Relaxed structures: R-3m AgScO2(01-12) on Fd-3m Si(110)

3 cells of AgScO2(01-12) on 3 of Si(110), with [01-1-1] along [1-1-2]; the film is strained by +3.0% and −2.0% in the plane and −0.7% along its normal. The learned potential PET-MAD placed the film on the substrate, for up to three pairs of terminations. DFT then relaxed up to 6 Å on each side of the interface, with the rest of the substrate held and the rest of the film rigid, and the same atoms of each slab alone.

The strained slab of R-3m AgScO2(01-12) alone (21 Ag, 42 O and 21 Sc atoms), relaxed in r2SCAN+rVV10:
84
Lattice="3.8403 5.431 0 -7.6806 5.431 0 0 0 30.24" pbc="T T F"
O -0.377 0.968 6.868
O -2.937 2.778 6.868
O -5.497 4.589 6.868
Ag 0.781 2.607 7.379
Ag -1.779 4.417 7.379
Ag -4.339 6.227 7.379
Sc 1.529 6.379 7.382
Sc -1.031 8.19 7.382
Sc -3.591 10.001 7.382
O 1.976 4.295 7.73
O -0.585 6.105 7.73
O -3.145 7.915 7.73
O 1.604 6.485 9.407
O -0.956 8.295 9.407
O -3.516 10.105 9.407
Sc 2.107 4.479 9.841
Sc -0.454 6.289 9.841
Sc -3.014 8.099 9.841
Ag -1.07 2.701 9.926
Ag -3.631 4.511 9.927
Ag -6.191 6.322 9.927
O 0.098 4.353 10.403
O -2.463 6.163 10.403
O -5.023 7.973 10.403
O 2.345 4.826 11.914
O -0.215 6.636 11.914
O -2.775 8.447 11.914
Ag -0.313 1.048 12.487
Ag -2.873 2.858 12.487
Ag -5.434 4.668 12.487
Sc 0.329 4.668 12.484
Sc -2.231 6.479 12.484
Sc -4.792 8.289 12.484
O 0.872 2.701 13.053
O -1.689 4.511 13.053
O -4.249 6.321 13.053
O 0.594 5.065 14.551
O -1.966 6.875 14.551
O -4.526 8.686 14.551
Sc 1.138 3.097 15.121
Sc -1.422 4.907 15.121
Sc -3.982 6.718 15.121
Ag 1.776 6.718 15.124
Ag -0.784 8.528 15.124
Ag -3.344 10.338 15.124
O -0.879 2.94 15.69
O -3.44 4.75 15.69
O -6 6.56 15.69
O 1.403 3.494 17.188
O -1.157 5.304 17.188
O -3.717 7.115 17.188
Sc -0.613 3.336 17.758
Sc -3.173 5.147 17.758
Ag 2.585 5.147 17.761
Sc -5.734 6.957 17.758
Ag 0.025 6.957 17.761
Ag -2.535 8.767 17.761
O -0.07 1.369 18.327
O -2.63 3.179 18.327
O -5.191 4.989 18.327
O -0.389 3.644 19.838
O -2.949 5.454 19.838
O -5.509 7.264 19.838
Ag 0.778 5.294 20.317
Ag -1.782 7.105 20.317
Ag -4.342 8.915 20.317
Sc 0.163 1.709 20.399
Sc -2.398 3.519 20.399
Sc -4.958 5.33 20.399
O -1.894 1.515 20.835
O -4.454 3.325 20.835
O -7.015 5.136 20.835
O 0.292 1.891 22.511
O -2.268 3.701 22.511
O -4.828 5.511 22.511
Sc -1.821 1.619 22.858
Sc -4.382 3.429 22.858
Ag 1.484 3.579 22.897
Sc -6.942 5.24 22.858
Ag -1.077 5.389 22.897
Ag -3.637 7.2 22.897
O 2.647 5.224 23.383
O 0.087 7.035 23.383
O -2.474 8.845 23.383
